Relaxed structures: FeNi2Te4

Biaxial strain was applied to FeNi2Te4 in the (100) plane. Positive strain is tensile. The atoms and the rest of the lattice relaxed, so that the only stress is the imposed one.

FeNi2Te4 (C2/m), -1% biaxial strain in the (100) plane, spin-polarized, relaxed in PBEsol (VASP):
{"group": "C2/m", "cell": {"a": 12.305, "b": 3.831, "c": 6.526, "beta": 120.18}, "sites": [["Fe", "2a", 0, 0, 0], ["Ni", "4i", 0.2414, 0.5, 0.7266], ["Te", "4i", 0.1175, 0, 0.4553], ["Te", "4i", 0.1275, 0.5, 0.9686]]}

FeNi2Te4 (C2/m), -0.5% biaxial strain in the (100) plane, spin-polarized, relaxed in PBEsol (VASP):
{"group": "C2/m", "cell": {"a": 12.273, "b": 3.85, "c": 6.559, "beta": 120.46}, "sites": [["Fe", "2a", 0, 0, 0], ["Ni", "4i", 0.2409, 0.5, 0.7265], ["Te", "4i", 0.1176, 0, 0.4549], ["Te", "4i", 0.1275, 0.5, 0.9691]]}

FeNi2Te4 (C2/m), +0.5% biaxial strain in the (100) plane, spin-polarized, relaxed in PBEsol (VASP):
{"group": "C2/m", "cell": {"a": 12.215, "b": 3.889, "c": 6.625, "beta": 121.01}, "sites": [["Fe", "2a", 0, 0, 0], ["Ni", "4i", 0.2399, 0.5, 0.726], ["Te", "4i", 0.1178, 0, 0.4541], ["Te", "4i", 0.1278, 0.5, 0.9703]]}

FeNi2Te4 (C2/m), +1% biaxial strain in the (100) plane, spin-polarized, relaxed in PBEsol (VASP):
{"group": "C2/m", "cell": {"a": 12.189, "b": 3.908, "c": 6.657, "beta": 121.27}, "sites": [["Fe", "2a", 0, 0, 0], ["Ni", "4i", 0.2394, 0.5, 0.7257], ["Te", "4i", 0.1179, 0, 0.4537], ["Te", "4i", 0.128, 0.5, 0.9709]]}

FeNi2Te4 (C2/m), +1% biaxial strain in the (100) plane, other dimensions held, spin-polarized, relaxed in PBEsol (VASP):
{"group": "C2/m", "cell": {"a": 12.275, "b": 3.908, "c": 6.657, "beta": 120.99}, "sites": [["Fe", "2a", 0, 0, 0], ["Ni", "4i", 0.2402, 0.5, 0.7257], ["Te", "4i", 0.1184, 0, 0.4542], ["Te", "4i", 0.128, 0.5, 0.9707]]}
